Relaxed surfaces of Ni3Se4 (Fd-3m)

Miller indices refer to the conventional cell with roughly a = 10.0 Å. A slab's termination, or an adsorbate's site, needn't be the most stable one. Unless it was free, the lattice is the bulk crystal's, which may come from another functional.

A (100) slab (36 Ni and 48 Se atoms, net moment 4.5 μB), relaxed in r2SCAN with the first 28 atoms held:
84
Lattice="9.9486 0 0 0 9.9486 0 0 0 27.7403" pbc="T T F"
Ni 7.461 0 12.045
Ni 0 2.487 12.045
Se 2.406 2.568 11.964
Se 0.081 4.893 11.964
Ni 2.487 4.974 12.045
Ni 4.974 7.461 12.045
Se 7.38 7.542 11.964
Se 5.055 9.868 11.964
Se 9.868 0.081 12.126
Se 7.542 2.406 12.126
Se 4.893 5.055 12.126
Se 2.568 7.38 12.126
Ni 3.731 1.244 13.289
Ni 8.705 6.218 13.289
Ni 0 0 14.532
Se 7.542 0.081 14.451
Se 9.868 2.406 14.451
Ni 7.461 2.487 14.532
Ni 4.974 4.974 14.532
Se 2.568 5.055 14.451
Se 4.893 7.38 14.451
Ni 2.487 7.461 14.532
Se 5.055 2.568 14.613
Se 7.38 4.893 14.613
Se 0.081 7.542 14.613
Se 2.406 9.868 14.613
Ni 1.244 3.731 15.776
Ni 6.218 8.705 15.776
Se 7.333 2.615 6.967
Se 5.104 4.845 6.966
Se 2.359 7.59 6.965
Se 0.128 9.82 6.957
Se 4.807 0.166 7.155
Se 2.654 2.321 7.16
Se 9.783 5.142 7.155
Se 7.628 7.295 7.16
Ni 4.996 2.507 7.265
Ni 7.441 4.953 7.265
Ni 0.021 7.483 7.263
Ni 2.466 9.928 7.263
Ni 8.707 1.241 8.238
Ni 3.731 6.218 8.24
Ni 4.951 0.021 9.564
Se 2.56 0.075 9.595
Se 4.899 2.41 9.598
Ni 2.508 2.464 9.567
Se 0.083 2.571 9.605
Se 2.404 4.89 9.607
Se 7.539 5.05 9.598
Ni 9.928 4.997 9.564
Ni 7.484 7.44 9.567
Se 9.873 7.389 9.595
Se 5.059 7.544 9.607
Se 7.377 9.865 9.605
Ni 6.218 3.731 10.866
Ni 1.244 8.704 10.868
Ni 2.505 0.024 17.045
Se 4.898 0.064 17.049
Ni 4.935 2.435 17.011
Se 5.057 4.892 17.032
Ni 7.513 5.014 17.011
Se 9.885 5.05 17.049
Ni 9.925 7.443 17.045
Se 2.401 7.547 17.034
Se 0.08 9.868 16.994
Se 2.549 2.419 17.078
Se 7.418 2.531 17.084
Se 7.53 7.4 17.078
Ni 3.775 6.173 18.362
Ni 8.732 1.216 18.45
Ni 6.217 3.731 18.738
Ni 4.996 0.009 19.389
Ni 2.443 2.564 19.408
Ni 9.939 4.953 19.389
Ni 7.385 7.506 19.408
Se 2.636 0.046 19.492
Se 9.903 7.313 19.492
Ni 2.311 7.638 19.566
Se 0.12 2.631 19.7
Se 7.318 9.828 19.7
Se 4.787 2.33 19.809
Se 2.329 5.002 19.768
Se 7.619 5.162 19.809
Se 4.947 7.62 19.768

A (100) slab (36 Ni and 48 Se atoms, net moment 4.3 μB), relaxed in r2SCAN with the first 30 atoms held:
84
Lattice="7.0347 0 0 0 14.0695 0 0 0 28.9029" pbc="T T F"
Ni 3.517 5.276 11.964
Ni 3.517 12.311 11.964
Se 1.644 1.759 13.127
Se 5.391 1.759 13.127
Se 1.644 8.793 13.127
Se 5.391 8.793 13.127
Ni 0 0 13.208
Ni 0 3.517 13.208
Ni 0 7.035 13.208
Ni 0 10.552 13.208
Se 1.644 5.276 13.289
Se 5.391 5.276 13.289
Se 1.644 12.311 13.289
Se 5.391 12.311 13.289
Ni 3.517 1.759 14.451
Ni 3.517 8.793 14.451
Se 0 3.632 15.614
Se 0 6.92 15.614
Se 0 10.667 15.614
Se 0 13.955 15.614
Ni 1.759 5.276 15.695
Ni 5.276 5.276 15.695
Ni 1.759 12.311 15.695
Ni 5.276 12.311 15.695
Se 3.517 3.632 15.776
Se 3.517 6.92 15.776
Se 3.517 10.667 15.776
Se 3.517 13.955 15.776
Ni 0 1.759 16.939
Ni 0 8.793 16.939
Se 1.999 1.759 7.942
Se 5.035 1.759 7.942
Se 1.948 5.307 8.058
Se 5.087 5.307 8.058
Se 1.949 12.28 8.055
Se 5.085 12.28 8.055
Ni 3.517 3.566 8.349
Se 1.979 8.793 8.298
Se 5.055 8.793 8.298
Ni 3.517 14.023 8.349
Ni 3.517 7.024 8.39
Ni 3.517 10.562 8.39
Ni 0 1.758 9.009
Ni 0 5.317 9.314
Ni 0 12.271 9.306
Se 0 0.072 10.666
Se 3.517 0.093 10.675
Ni 1.816 1.759 10.731
Ni 5.218 1.759 10.731
Se 0 3.444 10.67
Se 3.517 3.426 10.674
Se 3.517 7.146 10.725
Ni 1.785 8.794 10.711
Ni 5.249 8.794 10.711
Se 0 10.436 10.748
Se 3.517 10.44 10.726
Se 0 7.154 10.751
Se 1.873 5.276 18.123
Se 5.162 5.276 18.123
Se 1.87 12.31 18.145
Se 5.164 12.31 18.145
Ni 3.517 0.022 18.192
Se 1.871 1.761 18.183
Se 5.163 1.761 18.183
Ni 3.517 3.496 18.18
Ni 3.517 7.057 18.18
Se 1.87 8.791 18.187
Se 5.165 8.791 18.187
Ni 3.517 10.529 18.19
Ni 0 5.278 19.512
Ni 0 12.311 19.563
Ni 1.715 1.788 20.525
Ni 5.32 1.788 20.525
Ni 1.715 8.766 20.529
Ni 5.32 8.766 20.529
Se 3.517 3.337 20.59
Se 3.517 7.216 20.592
Se 3.517 0.246 20.656
Se 3.517 10.308 20.656
Se 0 0.2 20.835
Se 0 3.368 20.813
Se 0 7.185 20.818
Se 0 10.354 20.84
Ni 3.517 12.312 21.519

A (111) slab (24 Ni and 32 Se atoms, net moment 0.1 μB), relaxed in r2SCAN:
56
Lattice="7.0347 0 0 0 12.1845 0 0 0 25.4677" pbc="T T F"
Se 1.562 2.818 8.225
Se 3.313 6.377 8.2
Se 5.395 8.959 8.196
Se 5.631 2.865 8.328
Se 6.89 5.894 8.308
Se 0.304 11.751 8.317
Se 3.607 0.181 8.384
Se 1.36 9.435 8.52
Ni 4.893 4.883 8.905
Ni 3.595 2.376 9.056
Ni 1.827 4.9 9.121
Ni 3.381 8.52 9.085
Ni 5.297 11.036 9.148
Ni 1.713 0.866 9.727
Ni 5.459 7.143 9.763
Ni 5.41 3.023 10.625
Ni 1.702 9.171 10.727
Se 0.212 1.896 11.309
Se 5.244 5.227 11.318
Se 3.483 2.012 11.389
Se 6.908 8.035 11.388
Se 3.602 8.112 11.403
Se 1.836 11.351 11.392
Se 1.727 5.087 11.464
Se 5.346 11.159 11.458
Ni 0.081 0 12.748
Ni 3.598 0 12.72
Ni 1.785 3.042 12.713
Ni 3.487 6.085 12.711
Ni 7.004 6.099 12.757
Ni 5.303 9.142 12.755
Se 1.829 1.025 14.009
Se 5.244 7.097 14.003
Se 5.353 0.834 14.076
Se 0.085 4.073 14.064
Se 3.391 4.149 14.08
Se 1.726 6.958 14.15
Se 7.001 10.173 14.078
Se 3.73 10.289 14.159
Ni 5.22 3.013 14.74
Ni 1.892 9.162 14.843
Ni 1.942 5.041 15.705
Ni 5.231 11.318 15.74
Ni 1.779 1.149 16.319
Ni 5.344 7.284 16.346
Ni 6.899 3.664 16.382
Ni 0.077 9.808 16.412
Ni 1.375 7.301 16.563
Se 4.877 2.75 16.948
Se 2.113 9.319 17.14
Se 0.089 12.004 17.084
Se 3.822 0.434 17.151
Se 3.373 6.29 17.16
Se 5.079 9.366 17.243
Se 1.877 3.225 17.272
Se 6.831 5.808 17.267

A (211) slab (36 Ni and 48 Se atoms, net moment 6.6 μB), relaxed in r2SCAN:
84
Lattice="7.0347 0 0 0 17.2315 0 0 0 26.2968" pbc="T T F"
Se 0.147 7.514 7.034
Se 3.904 6.728 7.181
Se 5.217 4.755 7.946
Se 1.734 13.205 7.987
Se 1.834 4.223 8.107
Ni 1.789 6.488 8.114
Ni 5.356 8.387 8.148
Se 5.258 13.063 8.243
Se 3.619 1.167 8.386
Ni 1.754 11.011 8.51
Se 0.077 1.495 9.014
Ni 3.754 3.354 8.988
Se 3.654 9.933 9.062
Se 6.873 10.009 9.113
Ni 3.491 14.291 9.179
Ni 7.021 14.315 9.165
Ni 2.013 0.629 9.89
Ni 5.138 0.848 10.012
Se 1.751 15.619 9.981
Se 5.249 15.689 9.997
Ni 1.503 3.031 10.108
Ni 5.242 11.494 10.088
Ni 5.19 5.079 10.197
Se 5.282 7.342 10.246
Se 1.725 7.24 10.283
Ni 3.503 8.636 11.128
Ni 7.013 8.651 11.142
Se 3.601 12.917 11.107
Se 6.889 12.926 11.094
Se 3.336 4.229 11.218
Se 0.013 4.362 11.281
Se 5.247 10.028 11.975
Se 1.735 1.538 12.074
Se 1.738 9.911 12.14
Ni 5.246 14.344 12.091
Ni 1.72 16.475 12.114
Ni 1.704 5.778 12.174
Ni 1.726 12.194 12.169
Se 5.264 1.491 12.263
Ni 7 2.9 13.133
Se 0.085 7.271 13.112
Se 3.363 7.254 13.096
Ni 3.482 2.844 13.164
Se 3.603 15.704 13.184
Se 6.88 15.722 13.2
Se 1.746 4.252 14.033
Ni 5.243 10.781 14.127
Ni 5.222 17.197 14.123
Se 5.252 4.206 14.223
Ni 5.237 6.501 14.183
Ni 1.728 8.632 14.205
Se 5.255 13.065 14.157
Se 1.73 12.947 14.321
Se 3.53 1.382 15.016
Se 6.853 1.515 15.079
Se 3.371 10.05 15.203
Se 0.084 10.058 15.19
Ni 3.495 14.325 15.154
Ni 7.021 14.34 15.169
Se 5.242 15.736 16.014
Ni 1.672 0.665 16.099
Se 1.764 15.633 16.051
Ni 5.02 2.713 16.189
Ni 1.724 11.481 16.209
Ni 1.621 4.896 16.284
Se 1.731 7.287 16.3
Se 5.268 7.356 16.315
Ni 5.53 5.115 16.407
Ni 3.504 8.661 17.131
Ni 7.009 8.684 17.118
Se 0.136 13.042 17.235
Se 3.356 12.966 17.183
Ni 0.237 2.39 17.309
Se 3.595 4.249 17.283
Ni 5.271 11.964 17.787
Se 0.102 4.577 17.91
Se 1.741 9.913 18.053
Ni 1.838 14.588 18.149
Se 5.352 1.521 18.19
Ni 5.306 16.488 18.183
Se 5.251 9.77 18.31
Se 1.7 0.989 18.351
Se 0.387 16.247 19.115
Se 3.664 15.462 19.263

A (311) slab (24 Ni and 32 Se atoms, net moment 1.4 μB), relaxed in r2SCAN with the first 23 atoms held:
56
Lattice="7.0347 0 0 -3.5174 11.6658 0 0 0 25.3018" pbc="T T F"
Ni 5.276 4.772 10.438
Ni 1.759 2.651 10.813
Ni 0 8.484 10.813
Ni 3.517 8.484 10.813
Ni 5.276 0.53 11.188
Se -1.759 10.006 11.441
Se 0.115 4.208 11.636
Se 3.403 4.208 11.636
Se 1.759 9.937 11.587
Ni 1.759 5.833 12.313
Se 1.759 1.729 13.038
Se 0.115 7.458 12.989
Se 3.403 7.458 12.989
Se 5.276 1.66 13.185
Ni -1.759 11.136 13.437
Ni 0 3.182 13.812
Ni 3.517 3.182 13.812
Ni 1.759 9.014 13.812
Ni -1.759 6.893 14.187
Se 1.759 4.703 14.44
Se 5.276 4.634 14.587
Se 0.115 10.571 14.636
Se 3.403 10.571 14.636
Se 5.276 0.895 6.973
Se -0.136 6.459 7.035
Se 3.654 6.459 7.035
Se 1.759 0.778 7.284
Ni -1.759 7.841 7.939
Ni -0.034 2.187 7.964
Ni 3.551 2.187 7.964
Ni 1.759 10.526 7.953
Ni 1.759 5.983 8.119
Se 5.276 3.737 8.358
Se 1.759 3.649 8.525
Se -0.144 9.516 8.605
Se 3.662 9.516 8.605
Ni -1.759 11.186 9.347
Se 0.114 1.112 10.057
Se 3.403 1.112 10.057
Se -1.759 7.005 10.123
Se 1.759 6.99 10.198
Ni 5.276 0.469 15.28
Ni 1.759 0.408 15.803
Se -0.092 2.015 15.95
Se 3.609 2.015 15.95
Se 1.759 7.998 16.145
Se -1.759 8.103 16.178
Ni 1.759 5.652 16.534
Ni -1.759 5.906 16.549
Ni 5.276 3.53 16.777
Ni 0.009 9.495 16.776
Ni 3.509 9.495 16.776
Se 1.759 10.925 17.427
Se -0.061 4.979 17.733
Se 3.578 4.979 17.733
Se -1.759 10.764 17.744
